Relaxed structures from a DFT study of the reaction O-Hf(C5H5)2Cl* + H2O → O-Hf(C5H5)2(OH)* + HCl (co-reactant's ligand exchange; following O-H* + HfCp2Cl2 → O-Hf(C5H5)2Cl* + HCl; the grafted Hf is bonded to one O of the surface) on α-cristobalite SiO2(101) with 4.9 single silanols per nm²

They can include metastable forms and reference structures, such as a clean host or a free molecule. Learned potentials proposed many of the starting structures, and made any amorphous part.

A slab (C10ClH27HfO65Si32), relaxed in r2SCAN+rVV10 with the first 40 atoms held:
136
Lattice="12.8567 0 0 -2.0524 12.6918 0 0 0 27.5" pbc="T T F"
H 7.08 2.814 6
H 3.353 5.987 6
H -0.375 9.16 6
H 8.755 12.333 6
H 1.73 0.184 6.474
H 10.859 3.357 6.474
H 7.132 6.53 6.474
H 3.405 9.703 6.474
O 5.86 1.102 7.332
O 2.133 4.275 7.332
O 11.262 7.448 7.332
O 7.535 10.621 7.332
Si 6.589 2.542 7.355
Si 2.862 5.715 7.355
Si -0.866 8.888 7.355
Si 8.264 12.061 7.355
Si 2.254 0.294 7.843
O 9.266 0.518 7.774
Si 11.383 3.467 7.843
O 5.539 3.691 7.774
Si 7.656 6.64 7.843
O 1.812 6.864 7.774
Si 3.929 9.813 7.843
O 10.942 10.037 7.774
O 0 2.816 7.898
O 9.129 5.989 7.898
O 5.402 9.162 7.898
O 1.675 12.335 7.898
Si 5.232 0.017 8.345
O 2.383 1.84 8.29
Si 1.505 3.19 8.345
O 11.512 5.013 8.29
Si 10.634 6.363 8.345
O 7.785 8.186 8.29
Si 6.907 9.536 8.345
O 4.058 11.358 8.29
O 7.806 2.577 8.414
O 4.078 5.75 8.414
O 0.351 8.923 8.414
O 9.48 12.096 8.414
Si 9.103 1.721 8.844
Si 5.38 4.892 8.85
Si 10.778 11.24 8.841
O 10.411 2.67 8.865
O 6.679 5.851 8.862
Si 1.645 8.064 8.851
O 2.952 9.016 8.866
O -0.773 12.191 8.868
O 1.567 3.823 9.828
O 10.695 7.029 9.813
O 6.934 10.15 9.842
O 5.232 0.594 9.858
O 8.887 1.151 10.337
O 5.23 4.286 10.336
O 1.41 7.484 10.338
O 10.548 10.663 10.33
O 9.351 5.288 11.199
O 0.246 2.108 11.28
Si 0.985 3.546 11.301
Si 10.091 6.721 11.268
Si 6.363 9.922 11.334
Si 4.697 0.397 11.37
O 5.558 8.532 11.386
O 1.909 11.661 11.515
O 3.681 1.596 11.735
O -0.084 4.702 11.664
O 9.04 7.879 11.667
O 5.391 11.148 11.725
Si 9.511 1.334 11.817
Si 5.791 4.517 11.84
Si 2.01 7.62 11.835
Si -1.696 10.81 11.813
O 10.973 0.653 11.876
O 3.479 6.964 11.876
O -0.229 10.161 11.879
O 7.267 3.884 12.03
O 9.674 2.889 12.221
O 5.911 6.083 12.187
Si 12.478 1.04 12.313
Si 8.806 4.249 12.321
O 2.129 9.163 12.3
O -1.581 12.356 12.287
O 5.936 0.495 12.411
O 2.158 3.605 12.408
O 11.272 6.747 12.372
Si 4.966 7.386 12.375
O 7.585 9.928 12.404
Si 1.249 10.516 12.451
Si 3.491 2.785 12.826
O 4.778 3.759 12.837
Si -0.287 5.867 12.765
O 1.012 6.824 12.841
Si 8.889 9.048 12.77
O 10.177 10.02 12.831
Si 5.186 12.321 12.816
O 8.537 0.588 12.863
O 12.538 1.751 13.777
O 8.979 4.938 13.791
O 4.869 7.83 13.901
O 1.161 10.975 13.986
H 9.876 4.925 14.151
O -0.656 5.219 14.216
O 3.219 2.229 14.318
H 8.586 7.448 14.3
O 8.704 8.404 14.26
O 4.99 11.644 14.28
H -0.201 4.403 14.448
H 5.464 8.417 14.438
H 12.488 1.194 14.56
H -1.674 11.414 14.556
H 3.055 8.837 14.681
H 3.902 1.722 14.778
H 4.33 12.03 14.884
H 6.02 10.307 15.018
H 7.203 9.295 15.151
H 1.712 0.963 15.26
H 0.611 7.942 15.343
O 6.278 9.447 15.395
C -1.28 11.647 15.531
C 2.565 8.974 15.631
C 1.455 0.134 15.904
C 1.272 8.511 15.981
Hf 1.093 10.976 15.953
Cl 4.826 0.089 16.196
C -1.297 10.773 16.64
C 3.094 9.663 16.734
H 11.103 9.795 16.661
H 4.062 10.136 16.777
C 1.831 -0.001 17.266
C 1.024 8.89 17.322
C -0.653 11.432 17.722
H 2.386 0.725 17.838
C 2.134 9.632 17.781
H 0.133 8.667 17.887
H -0.507 11.033 18.713
H 2.243 10.079 18.758

A slab (C10ClH25HfO64Si32), relaxed in r2SCAN+rVV10 with the first 40 atoms held:
133
Lattice="12.8567 0 0 -2.0524 12.6918 0 0 0 27.5" pbc="T T F"
H 7.08 2.814 6
H 3.353 5.987 6
H -0.375 9.16 6
H 8.755 12.333 6
H 1.73 0.184 6.474
H 10.859 3.357 6.474
H 7.132 6.53 6.474
H 3.405 9.703 6.474
O 5.86 1.102 7.332
O 2.133 4.275 7.332
O 11.262 7.448 7.332
O 7.535 10.621 7.332
Si 6.589 2.542 7.355
Si 2.862 5.715 7.355
Si -0.866 8.888 7.355
Si 8.264 12.061 7.355
Si 2.254 0.294 7.843
O 9.266 0.518 7.774
Si 11.383 3.467 7.843
O 5.539 3.691 7.774
Si 7.656 6.64 7.843
O 1.812 6.864 7.774
Si 3.929 9.813 7.843
O 10.942 10.037 7.774
O 0 2.816 7.898
O 9.129 5.989 7.898
O 5.402 9.162 7.898
O 1.675 12.335 7.898
Si 5.232 0.017 8.345
O 2.383 1.84 8.29
Si 1.505 3.19 8.345
O 11.512 5.013 8.29
Si 10.634 6.363 8.345
O 7.785 8.186 8.29
Si 6.907 9.536 8.345
O 4.058 11.358 8.29
O 7.806 2.577 8.414
O 4.078 5.75 8.414
O 0.351 8.923 8.414
O 9.48 12.096 8.414
Si 9.103 1.72 8.845
Si 5.381 4.892 8.846
Si 10.776 11.239 8.846
O 10.41 2.67 8.865
O 6.679 5.851 8.862
Si 1.651 8.065 8.855
O 2.952 9.021 8.864
O -0.774 12.19 8.868
O 1.549 3.814 9.832
O 10.696 7.022 9.814
O 6.934 10.183 9.825
O 5.218 0.603 9.853
O 8.874 1.154 10.336
O 5.223 4.282 10.33
O 10.536 10.666 10.337
O 1.47 7.488 10.355
O 9.307 5.299 11.193
O 0.197 2.126 11.309
Si 0.946 3.561 11.302
Si 10.051 6.733 11.256
O 5.491 8.552 11.263
Si 6.304 9.949 11.29
Si 4.649 0.424 11.356
O 1.807 11.71 11.476
O -0.11 4.739 11.637
O 9.004 7.904 11.614
O 3.659 1.652 11.703
O 5.328 11.169 11.675
Si 9.457 1.337 11.832
Si 5.762 4.535 11.836
Si 11.087 10.811 11.846
O 10.921 0.665 11.918
Si 1.984 7.675 11.881
O -0.299 10.172 11.957
O 7.231 3.906 12.068
O 5.893 6.113 12.134
O 3.459 7.052 12.083
O 9.627 2.897 12.23
Si 12.428 1.055 12.341
Si 8.777 4.265 12.329
Si 5.004 7.444 12.343
O 2.074 9.226 12.309
O -1.65 12.359 12.315
O 5.872 0.491 12.413
O 2.113 3.632 12.413
O 11.214 6.757 12.382
O 7.493 9.914 12.39
Si 1.191 10.578 12.458
Si 3.455 2.817 12.816
O 4.728 3.815 12.837
Si -0.33 5.888 12.754
O 0.95 6.872 12.842
Si 8.793 9.032 12.755
O 10.08 10.015 12.839
Si 5.121 12.304 12.812
O 8.463 0.594 12.856
O 12.507 1.769 13.805
O 8.982 4.967 13.791
O 5.173 8.002 13.853
O 1.164 11.076 13.982
H 9.885 4.933 14.138
O -0.684 5.21 14.196
H 8.683 7.37 14.239
H 6.053 8.254 14.154
O 8.494 8.314 14.186
O 4.918 11.583 14.241
O 3.186 2.241 14.299
H -0.245 4.376 14.397
H 12.414 1.216 14.586
H 3.355 9.186 14.64
H -1.638 11.434 14.601
H 3.872 1.739 14.763
H 4.341 12.027 14.881
H 0.97 8.04 15.138
H 1.667 1.005 15.361
C 2.819 9.207 15.573
C -1.238 11.646 15.579
C 1.558 8.616 15.839
Hf 1.172 11.059 15.947
C 1.456 0.146 15.982
Cl 4.826 0.234 16.193
H 11.239 9.738 16.649
C 3.244 9.863 16.741
C -1.199 10.733 16.655
H 4.159 10.425 16.848
C 1.223 8.894 17.186
C -0.192 12.67 17.333
H 0.331 8.566 17.696
C 2.252 9.689 17.74
C -0.564 11.379 17.75
H 2.395 0.706 17.922
H 2.287 10.079 18.746
H -0.387 10.95 18.724

A slab (C10H26HfO65Si32), relaxed in r2SCAN+rVV10 with the first 40 atoms held:
134
Lattice="12.8567 0 0 -2.0524 12.6918 0 0 0 27.5" pbc="T T F"
H 7.08 2.814 6
H 3.353 5.987 6
H -0.375 9.16 6
H 8.755 12.333 6
H 1.73 0.184 6.474
H 10.859 3.357 6.474
H 7.132 6.53 6.474
H 3.405 9.703 6.474
O 5.86 1.102 7.332
O 2.133 4.275 7.332
O 11.262 7.448 7.332
O 7.535 10.621 7.332
Si 6.589 2.542 7.355
Si 2.862 5.715 7.355
Si -0.866 8.888 7.355
Si 8.264 12.061 7.355
Si 2.254 0.294 7.843
O 9.266 0.518 7.774
Si 11.383 3.467 7.843
O 5.539 3.691 7.774
Si 7.656 6.64 7.843
O 1.812 6.864 7.774
Si 3.929 9.813 7.843
O 10.942 10.037 7.774
O 0 2.816 7.898
O 9.129 5.989 7.898
O 5.402 9.162 7.898
O 1.675 12.335 7.898
Si 5.232 0.017 8.345
O 2.383 1.84 8.29
Si 1.505 3.19 8.345
O 11.512 5.013 8.29
Si 10.634 6.363 8.345
O 7.785 8.186 8.29
Si 6.907 9.536 8.345
O 4.058 11.358 8.29
O 7.806 2.577 8.414
O 4.078 5.75 8.414
O 0.351 8.923 8.414
O 9.48 12.096 8.414
Si 9.102 1.72 8.843
Si 5.381 4.894 8.849
Si 10.773 11.239 8.849
O 10.41 2.668 8.867
O 6.68 5.852 8.862
Si 1.65 8.064 8.855
O 2.952 9.021 8.864
O -0.773 12.186 8.868
O 1.564 3.803 9.838
O 10.697 7.018 9.815
O 6.95 10.197 9.817
O 5.219 0.59 9.859
O 8.856 1.149 10.33
O 5.227 4.313 10.345
O 10.504 10.683 10.341
O 1.477 7.473 10.352
O 9.332 5.271 11.194
O 5.514 8.509 11.189
O 0.226 2.092 11.294
Si 0.974 3.529 11.313
Si 10.067 6.71 11.26
Si 6.312 9.915 11.264
Si 4.654 0.4 11.364
O 1.809 11.691 11.49
O 9.008 7.869 11.627
O 3.683 1.633 11.726
O -0.089 4.702 11.654
O 5.302 11.104 11.668
Si 9.462 1.316 11.817
Si 11.076 10.8 11.846
O 10.928 0.648 11.863
Si 5.764 4.539 11.857
Si 1.984 7.662 11.88
O -0.311 10.151 11.885
O 7.237 3.911 12.071
O 3.472 7.066 12.09
O 9.618 2.867 12.24
O 5.898 6.113 12.206
Si 12.424 1.04 12.327
Si 8.787 4.249 12.333
Si 5.017 7.456 12.321
O 2.069 9.214 12.297
O 5.894 0.458 12.409
O 2.131 3.591 12.436
O 11.236 6.733 12.378
O 7.487 9.89 12.377
Si 1.16 10.551 12.447
O -1.662 12.338 12.354
O 8.485 0.54 12.84
O 4.734 3.81 12.846
Si -0.313 5.859 12.76
O 0.967 6.843 12.844
Si 8.789 9.01 12.752
O 10.078 9.986 12.839
Si 5.138 12.268 12.78
Si 3.48 2.783 12.858
O 12.435 1.791 13.772
O 9.005 4.948 13.794
O 5.232 8.151 13.785
O 1.068 10.996 13.968
H 9.909 4.909 14.135
H 6.13 8.108 14.14
O -0.677 5.184 14.201
O 8.442 8.302 14.181
O 3.259 2.211 14.336
H 8.736 7.39 14.287
H 5.009 10.657 14.307
O 4.917 11.614 14.257
H -0.271 4.329 14.383
H 12.426 1.253 14.57
H 3.312 9.225 14.732
H 3.827 1.529 14.769
H -1.726 11.238 14.828
H 1.562 0.957 14.956
H 3.333 12.688 15.384
H 1.051 8.152 15.647
O 4.49 0.201 15.684
C 2.887 9.412 15.704
C -1.25 11.675 15.693
C 1.42 0.255 15.762
Hf 1.236 11.304 15.913
C 1.681 8.845 16.187
H 4.29 10.868 16.633
C 3.398 10.266 16.7
C -1.075 11.037 16.938
C 1.959 0.407 17.062
H -1.433 10.051 17.194
H 2.528 1.257 17.406
C 1.464 9.336 17.492
C 2.508 10.236 17.804
C -0.358 11.92 17.787
H 0.635 9.085 18.135
H 2.62 10.791 18.723
H -0.066 11.719 18.807

A slab (C10H26HfO65Si32), relaxed in r2SCAN+rVV10 with the first 40 atoms held:
134
Lattice="12.8567 0 0 -2.0524 12.6918 0 0 0 27.5" pbc="T T F"
H 7.08 2.814 6
H 3.353 5.987 6
H -0.375 9.16 6
H 8.755 12.333 6
H 1.73 0.184 6.474
H 10.859 3.357 6.474
H 7.132 6.53 6.474
H 3.405 9.703 6.474
O 5.86 1.102 7.332
O 2.133 4.275 7.332
O 11.262 7.448 7.332
O 7.535 10.621 7.332
Si 6.589 2.542 7.355
Si 2.862 5.715 7.355
Si -0.866 8.888 7.355
Si 8.264 12.061 7.355
Si 2.254 0.294 7.843
O 9.266 0.518 7.774
Si 11.383 3.467 7.843
O 5.539 3.691 7.774
Si 7.656 6.64 7.843
O 1.812 6.864 7.774
Si 3.929 9.813 7.843
O 10.942 10.037 7.774
O 0 2.816 7.898
O 9.129 5.989 7.898
O 5.402 9.162 7.898
O 1.675 12.335 7.898
Si 5.232 0.017 8.345
O 2.383 1.84 8.29
Si 1.505 3.19 8.345
O 11.512 5.013 8.29
Si 10.634 6.363 8.345
O 7.785 8.186 8.29
Si 6.907 9.536 8.345
O 4.058 11.358 8.29
O 7.806 2.577 8.414
O 4.078 5.75 8.414
O 0.351 8.923 8.414
O 9.48 12.096 8.414
Si 9.11 1.722 8.846
Si 10.773 11.238 8.84
O 10.408 2.68 8.862
Si 5.376 4.89 8.852
O 6.677 5.848 8.864
Si 1.648 8.064 8.852
O 2.953 9.019 8.866
O -0.772 12.184 8.867
O 1.582 3.866 9.805
O 10.666 7.014 9.822
O 6.922 10.162 9.839
O 5.24 0.592 9.857
O 8.964 1.139 10.344
O 5.19 4.287 10.339
O 1.454 7.476 10.345
O 10.485 10.666 10.318
O 0.256 2.092 11.152
O 9.246 5.344 11.24
Si 0.963 3.546 11.252
Si 10.046 6.749 11.284
O 5.566 8.514 11.346
Si 6.358 9.926 11.332
Si 4.675 0.369 11.355
O 1.894 11.629 11.47
O -0.121 4.682 11.626
O 3.649 1.563 11.706
O 9.046 7.948 11.681
O -0.264 10.125 11.745
O 5.361 11.131 11.743
Si 9.537 1.375 11.84
Si -1.716 10.815 11.783
Si 5.728 4.471 11.856
Si 1.975 7.626 11.869
O 11.011 0.751 12.041
O 7.205 3.845 12.034
O 3.46 7.008 12.029
O 9.642 2.941 12.204
O 5.851 6.038 12.227
O -1.534 12.369 12.201
Si 12.568 1.074 12.29
Si 8.73 4.268 12.339
O 2.07 9.164 12.34
O 5.902 0.471 12.412
O 2.119 3.583 12.377
O 11.239 6.72 12.376
Si 4.993 7.397 12.361
O 7.562 9.946 12.41
Si 1.168 10.515 12.402
O 8.528 0.608 12.836
Si 3.424 2.724 12.817
Si -0.328 5.826 12.752
O 0.97 6.794 12.834
Si 8.887 9.101 12.811
O 10.172 10.08 12.847
Si 5.18 12.342 12.802
O 4.712 3.708 12.854
O -0.059 1.773 13.748
O 8.839 4.902 13.831
O 5.202 8.03 13.848
O 0.955 11.005 13.9
H 0.863 1.801 14.05
H 9.727 5.036 14.182
O -0.663 5.135 14.188
O 3.042 2.118 14.261
H -0.387 4.218 14.297
O 8.765 8.489 14.305
O 4.924 11.808 14.323
H 8.117 7.791 14.436
H 4.698 7.676 14.584
H 3.624 9.78 14.563
H 3.59 1.445 14.743
H 5.642 11.308 14.72
H -1.641 12.049 14.688
H 1.501 8.18 14.944
H 5.212 0.063 15.374
C 3.097 9.641 15.492
O 4.305 0.191 15.683
C 1.97 8.805 15.691
C -1.235 11.953 15.68
Hf 1.167 11.196 15.859
H 1.694 1.268 16.083
H 11.187 9.823 16.159
C 1.488 0.261 16.408
C -1.231 10.766 16.453
C 3.358 10.316 16.704
H 4.132 11.047 16.873
C 1.535 8.969 17.02
H 0.693 8.467 17.471
C 2.384 9.915 17.649
C -0.152 12.395 17.645
C -0.587 11.055 17.682
H 2.453 0.219 18.417
H -0.436 10.365 18.497
H 2.308 10.261 18.669

A slab (C10H26HfO65Si32), relaxed in r2SCAN+rVV10 with the first 40 atoms held:
134
Lattice="12.8567 0 0 -2.0524 12.6918 0 0 0 27.5" pbc="T T F"
H 7.08 2.814 6
H 3.353 5.987 6
H -0.375 9.16 6
H 8.755 12.333 6
H 1.73 0.184 6.474
H 10.859 3.357 6.474
H 7.132 6.53 6.474
H 3.405 9.703 6.474
O 5.86 1.102 7.332
O 2.133 4.275 7.332
O 11.262 7.448 7.332
O 7.535 10.621 7.332
Si 6.589 2.542 7.355
Si 2.862 5.715 7.355
Si -0.866 8.888 7.355
Si 8.264 12.061 7.355
Si 2.254 0.294 7.843
O 9.266 0.518 7.774
Si 11.383 3.467 7.843
O 5.539 3.691 7.774
Si 7.656 6.64 7.843
O 1.812 6.864 7.774
Si 3.929 9.813 7.843
O 10.942 10.037 7.774
O 0 2.816 7.898
O 9.129 5.989 7.898
O 5.402 9.162 7.898
O 1.675 12.335 7.898
Si 5.232 0.017 8.345
O 2.383 1.84 8.29
Si 1.505 3.19 8.345
O 11.512 5.013 8.29
Si 10.634 6.363 8.345
O 7.785 8.186 8.29
Si 6.907 9.536 8.345
O 4.058 11.358 8.29
O 7.806 2.577 8.414
O 4.078 5.75 8.414
O 0.351 8.923 8.414
O 9.48 12.096 8.414
Si 9.104 1.721 8.841
Si 5.379 4.891 8.847
Si 10.774 11.239 8.842
O 10.41 2.671 8.865
O 6.678 5.852 8.863
Si 1.648 8.064 8.853
O 2.953 9.018 8.866
O -0.773 12.186 8.868
O 1.582 3.818 9.829
O 10.677 7.019 9.819
O 6.941 10.167 9.834
O 5.239 0.604 9.854
O 8.889 1.134 10.327
O 5.213 4.287 10.332
O 1.458 7.477 10.348
O 10.503 10.67 10.325
O 9.334 5.292 11.231
O 0.256 2.099 11.27
Si 1.003 3.534 11.304
Si 10.079 6.724 11.285
O 5.573 8.506 11.313
Si 6.373 9.912 11.32
Si 4.69 0.378 11.359
O 1.905 11.636 11.452
O 3.677 1.568 11.746
O -0.065 4.695 11.654
O 9.04 7.889 11.691
O 5.369 11.107 11.734
Si 9.521 1.321 11.802
Si 5.778 4.48 11.836
O -0.249 10.138 11.774
Si -1.713 10.801 11.799
O 10.983 0.645 11.865
Si 2 7.631 11.865
O 7.255 3.849 12.004
O 3.483 7 12.007
O 9.672 2.876 12.2
O 5.899 6.05 12.203
Si 12.491 1.03 12.303
Si 8.788 4.226 12.326
Si 5.016 7.391 12.334
O 2.101 9.173 12.324
O -1.572 12.345 12.276
O 5.927 0.459 12.408
O 2.168 3.582 12.418
O 11.276 6.732 12.372
O 7.572 9.911 12.405
Si 1.199 10.524 12.398
O 8.546 0.562 12.84
O 4.769 3.736 12.839
Si -0.291 5.845 12.766
Si 8.888 9.054 12.809
O 10.178 10.026 12.84
Si 5.187 12.307 12.801
Si 3.489 2.742 12.858
O 1.003 6.817 12.852
O 12.542 1.748 13.765
O 8.906 4.859 13.818
O 5.215 8.035 13.82
O 1.029 11.021 13.899
H 9.798 4.98 14.166
O -0.645 5.166 14.205
O 3.244 2.197 14.343
O 8.76 8.451 14.306
O 4.92 11.744 14.311
H -0.286 4.285 14.356
H 8.162 7.708 14.422
H 12.516 1.197 14.552
H 4.791 7.602 14.565
H 3.55 9.614 14.604
H 5.558 11.105 14.64
H -1.676 11.592 14.66
H 3.79 1.502 14.781
H 1.341 8.178 15.092
H 5.335 0.002 15.393
H 1.64 1.169 15.411
C 3.035 9.556 15.548
C -1.243 11.798 15.625
O 4.434 0.174 15.697
C 1.855 8.811 15.802
Hf 1.21 11.246 15.852
C 1.461 0.297 16.021
H -1.547 9.865 16.676
C 3.359 10.272 16.719
C -1.148 10.868 16.684
H 4.182 10.958 16.842
C 1.455 9.07 17.129
C 1.944 0.107 17.34
H 0.589 8.656 17.62
C 2.375 9.988 17.695
C -0.457 11.497 17.752
H 2.513 0.828 17.909
H 2.342 10.387 18.697
H -0.225 11.049 18.705

A slab (C10H26HfO65Si32), relaxed in r2SCAN+rVV10 with the first 40 atoms held:
134
Lattice="12.8567 0 0 -2.0524 12.6918 0 0 0 27.5" pbc="T T F"
H 7.08 2.814 6
H 3.353 5.987 6
H -0.375 9.16 6
H 8.755 12.333 6
H 1.73 0.184 6.474
H 10.859 3.357 6.474
H 7.132 6.53 6.474
H 3.405 9.703 6.474
O 5.86 1.102 7.332
O 2.133 4.275 7.332
O 11.262 7.448 7.332
O 7.535 10.621 7.332
Si 6.589 2.542 7.355
Si 2.862 5.715 7.355
Si -0.866 8.888 7.355
Si 8.264 12.061 7.355
Si 2.254 0.294 7.843
O 9.266 0.518 7.774
Si 11.383 3.467 7.843
O 5.539 3.691 7.774
Si 7.656 6.64 7.843
O 1.812 6.864 7.774
Si 3.929 9.813 7.843
O 10.942 10.037 7.774
O 0 2.816 7.898
O 9.129 5.989 7.898
O 5.402 9.162 7.898
O 1.675 12.335 7.898
Si 5.232 0.017 8.345
O 2.383 1.84 8.29
Si 1.505 3.19 8.345
O 11.512 5.013 8.29
Si 10.634 6.363 8.345
O 7.785 8.186 8.29
Si 6.907 9.536 8.345
O 4.058 11.358 8.29
O 7.806 2.577 8.414
O 4.078 5.75 8.414
O 0.351 8.923 8.414
O 9.48 12.096 8.414
Si 9.104 1.72 8.841
Si 5.379 4.891 8.847
Si 10.774 11.239 8.842
O 10.41 2.671 8.865
O 6.678 5.852 8.864
Si 1.649 8.064 8.853
O 2.953 9.019 8.866
O -0.773 12.187 8.868
O 1.58 3.82 9.829
O 10.674 7.018 9.82
O 6.938 10.17 9.833
O 5.241 0.606 9.853
O 8.89 1.131 10.325
O 5.212 4.282 10.329
O 1.466 7.475 10.348
O 10.506 10.67 10.326
O 9.339 5.295 11.243
O 0.265 2.099 11.276
Si 1.008 3.536 11.307
Si 10.083 6.728 11.289
O 5.584 8.508 11.32
Si 6.376 9.917 11.321
Si 4.695 0.381 11.358
O 1.911 11.639 11.454
O 3.681 1.57 11.748
O -0.061 4.694 11.664
O 9.045 7.893 11.698
O 5.369 11.107 11.738
Si 9.529 1.318 11.796
Si 5.785 4.474 11.83
O -0.24 10.137 11.768
Si -1.704 10.8 11.797
O 10.991 0.641 11.855
Si 2.011 7.632 11.863
O 7.261 3.84 11.992
O 3.494 7.001 12.011
O 9.681 2.874 12.192
O 5.911 6.045 12.192
Si 12.496 1.026 12.302
Si 8.792 4.219 12.327
Si 5.029 7.385 12.335
O 2.113 9.175 12.317
O -1.564 12.343 12.277
O 5.933 0.464 12.406
O 2.177 3.587 12.416
O 11.285 6.739 12.371
O 7.581 9.925 12.398
Si 1.207 10.523 12.395
O 8.557 0.56 12.838
O 4.778 3.736 12.839
Si -0.284 5.852 12.769
Si 8.892 9.064 12.81
O 10.192 10.023 12.842
Si 5.193 12.314 12.801
Si 3.495 2.745 12.858
O 1.013 6.821 12.851
O 12.538 1.739 13.767
O 8.893 4.834 13.826
O 5.239 8.014 13.827
O 1.035 11.013 13.898
H 9.78 4.985 14.175
O -0.635 5.187 14.214
O 3.249 2.202 14.344
O 8.748 8.477 14.312
O 4.925 11.763 14.315
H -0.268 4.312 14.379
H 8.055 7.825 14.451
H 12.501 1.184 14.551
H 4.795 7.59 14.565
H 3.574 9.62 14.601
H 5.603 11.185 14.676
H -1.674 11.551 14.667
H 3.794 1.506 14.781
H 1.369 8.174 15.092
H 5.343 0.005 15.381
H 1.636 1.145 15.38
C 3.057 9.561 15.544
C -1.235 11.772 15.627
O 4.442 0.173 15.689
C 1.881 8.809 15.801
Hf 1.224 11.242 15.85
C 1.465 0.28 16.003
H -1.52 9.852 16.705
C 3.379 10.278 16.715
C -1.128 10.858 16.698
H 4.199 10.968 16.837
C 1.481 9.068 17.127
C 1.955 0.111 17.322
H 0.618 8.65 17.621
C 2.397 9.991 17.692
C -0.434 11.504 17.753
H 2.523 0.842 17.878
H 2.363 10.392 18.694
H -0.197 11.071 18.712

A slab (C10H26HfO65Si32), relaxed in r2SCAN+rVV10 with the first 40 atoms held:
134
Lattice="12.8567 0 0 -2.0524 12.6918 0 0 0 27.5" pbc="T T F"
H 7.08 2.814 6
H 3.353 5.987 6
H -0.375 9.16 6
H 8.755 12.333 6
H 1.73 0.184 6.474
H 10.859 3.357 6.474
H 7.132 6.53 6.474
H 3.405 9.703 6.474
O 5.86 1.102 7.332
O 2.133 4.275 7.332
O 11.262 7.448 7.332
O 7.535 10.621 7.332
Si 6.589 2.542 7.355
Si 2.862 5.715 7.355
Si -0.866 8.888 7.355
Si 8.264 12.061 7.355
Si 2.254 0.294 7.843
O 9.266 0.518 7.774
Si 11.383 3.467 7.843
O 5.539 3.691 7.774
Si 7.656 6.64 7.843
O 1.812 6.864 7.774
Si 3.929 9.813 7.843
O 10.942 10.037 7.774
O 0 2.816 7.898
O 9.129 5.989 7.898
O 5.402 9.162 7.898
O 1.675 12.335 7.898
Si 5.232 0.017 8.345
O 2.383 1.84 8.29
Si 1.505 3.19 8.345
O 11.512 5.013 8.29
Si 10.634 6.363 8.345
O 7.785 8.186 8.29
Si 6.907 9.536 8.345
O 4.058 11.358 8.29
O 7.806 2.577 8.414
O 4.078 5.75 8.414
O 0.351 8.923 8.414
O 9.48 12.096 8.414
Si 9.104 1.721 8.841
Si 5.379 4.891 8.847
Si 10.773 11.239 8.842
O 10.409 2.672 8.865
O 6.678 5.852 8.863
Si 1.649 8.064 8.853
O 2.953 9.019 8.866
O -0.773 12.186 8.868
O 1.581 3.82 9.829
O 10.673 7.018 9.82
O 6.938 10.17 9.833
O 5.242 0.606 9.853
O 8.892 1.131 10.325
O 5.212 4.282 10.329
O 1.465 7.474 10.348
O 10.504 10.67 10.325
O 9.331 5.3 11.244
O 0.257 2.103 11.272
Si 1.004 3.538 11.305
Si 10.079 6.731 11.289
O 5.58 8.51 11.319
Si 6.373 9.919 11.319
Si 4.691 0.383 11.357
O 1.905 11.642 11.448
O 3.679 1.574 11.743
O -0.062 4.699 11.659
O 9.044 7.899 11.696
O 5.366 11.111 11.734
Si 9.526 1.322 11.799
Si 5.781 4.476 11.832
O -0.244 10.138 11.77
Si -1.708 10.802 11.797
O 10.988 0.645 11.866
Si 2.007 7.635 11.864
O 7.256 3.841 11.998
O 3.49 7.005 12.017
O 9.677 2.878 12.19
O 5.907 6.048 12.19
Si 12.495 1.03 12.303
Si 8.787 4.223 12.329
Si 5.027 7.388 12.336
O 2.109 9.179 12.316
O -1.566 12.346 12.272
O 5.927 0.463 12.408
O 2.17 3.586 12.418
O 11.279 6.739 12.373
O 7.575 9.927 12.399
Si 1.203 10.527 12.393
O 8.55 0.565 12.838
O 4.771 3.74 12.84
Si -0.287 5.852 12.768
Si 8.888 9.068 12.81
O 10.187 10.029 12.843
Si 5.188 12.315 12.799
Si 3.491 2.745 12.857
O 1.007 6.825 12.852
O 12.549 1.743 13.768
O 8.892 4.836 13.828
O 5.242 8.017 13.828
O 1.034 11.021 13.895
H 9.779 4.99 14.175
O -0.637 5.18 14.21
O 3.247 2.197 14.341
O 8.744 8.479 14.311
O 4.925 11.757 14.312
H -0.279 4.299 14.364
H 8.04 7.84 14.453
H 12.528 1.19 14.553
H 4.779 7.61 14.564
H 3.564 9.62 14.582
H 5.594 11.161 14.66
H -1.66 11.605 14.652
H 3.794 1.502 14.779
H 1.359 8.174 15.072
H 5.343 0.005 15.391
H 1.656 1.171 15.439
C 3.052 9.554 15.527
C -1.229 11.798 15.622
O 4.441 0.171 15.696
C 1.875 8.804 15.783
Hf 1.223 11.239 15.848
C 1.476 0.29 16.036
H -1.537 9.849 16.643
C 3.378 10.264 16.702
C -1.137 10.852 16.667
H 4.2 10.952 16.825
C 1.48 9.056 17.112
C 1.955 0.08 17.354
H 0.618 8.633 17.605
C 2.398 9.974 17.68
C -0.448 11.464 17.745
H 2.523 0.79 17.935
H 2.368 10.37 18.684
H -0.221 11.002 18.694
